Relaxed structures: GaAs/GaAs0.9375Sb0.0625 on GaAs0.9375Sb0.0625(001)

Each layer is strained to the substrate's lattice, and an alloy is one quasirandom cell.

A superlattice of the two layers (As47Ga48Sb), relaxed in r2SCAN:
96
Lattice="8.0327 0 0 0 8.0327 0 0 0 33.9086" pbc="T T T"
Ga 4.016 0 0.694
Ga 0 4.026 0.71
Ga 4.016 4.017 0.694
Ga 0 8.023 0.71
As 2.012 4.021 2.11
As 6.021 4.021 2.11
As 2.012 8.029 2.11
As 6.021 8.029 2.11
Ga 2.009 2.008 3.514
Ga 6.024 2.008 3.514
Ga 2.012 6.025 3.522
Ga 6.021 6.025 3.522
As 0 2.008 4.922
As 4.016 2.008 4.924
As 0 6.025 4.925
As 4.016 6.025 4.932
Ga 0 0.001 6.332
Ga 4.016 0.002 6.335
Ga 0 4.016 6.332
Ga 4.016 4.015 6.335
As 2.007 0.001 7.741
As 6.025 0.001 7.741
As 2.007 4.016 7.741
As 6.025 4.016 7.741
Ga 2.008 2.008 9.148
Ga 6.025 2.008 9.148
Ga 2.008 6.025 9.147
Ga 6.025 6.025 9.147
As 0 2.008 10.557
As 4.016 2.008 10.556
As 0 6.025 10.555
As 4.016 6.025 10.556
Ga 0 0 11.964
Ga 4.016 0.001 11.964
Ga 0 4.016 11.964
Ga 4.016 4.016 11.964
As 2.008 0.001 13.373
As 6.025 0.001 13.373
As 2.008 4.016 13.373
As 6.025 4.016 13.373
Ga 2.007 2.008 14.783
Ga 6.026 2.008 14.783
Ga 2.008 6.025 14.78
Ga 6.025 6.025 14.78
As 0 2.008 16.195
As 4.016 2.008 16.191
As 0 6.025 16.192
As 4.016 6.025 16.186
Ga 0 4.018 17.604
Ga 4.016 4.02 17.596
Ga 0 8.031 17.604
Ga 4.016 8.029 17.596
As 2.013 4.021 19.009
As 6.02 4.021 19.009
As 2.013 8.028 19.009
As 6.02 8.028 19.009
Ga 2.019 2.008 20.409
Ga 6.014 2.008 20.409
Ga 2.01 6.025 20.426
Ga 6.023 6.025 20.426
As 0 2.008 21.789
As 4.016 2.008 21.837
As 0 6.025 21.835
As 4.016 6.025 21.843
Ga 0 0.025 23.214
Ga 0 3.991 23.214
Ga 4.016 0.001 23.254
Ga 4.016 4.015 23.254
As 1.988 0.02 24.643
As 6.044 0.02 24.643
As 1.988 3.997 24.643
As 6.044 3.997 24.643
Ga 1.919 6.025 26.012
Ga 6.114 6.025 26.012
Ga 2.004 2.008 26.093
Ga 6.029 2.008 26.093
As 0 2.008 27.513
As 4.016 2.008 27.516
As 0 6.025 27.51
Sb 4.016 6.025 27.514
Ga 0 0.004 28.932
Ga 0 4.012 28.932
Ga 4.016 0.09 29.015
Ga 4.016 3.927 29.015
As 1.988 0.019 30.383
As 6.045 0.019 30.383
As 1.988 3.998 30.383
As 6.045 3.998 30.383
Ga 1.983 2.008 31.81
Ga 6.05 2.008 31.81
Ga 2.008 6.025 31.776
Ga 6.025 6.025 31.776
As 0 2.008 33.237
As 4.016 2.008 33.191
As 0 6.025 33.192
As 4.016 6.025 33.187
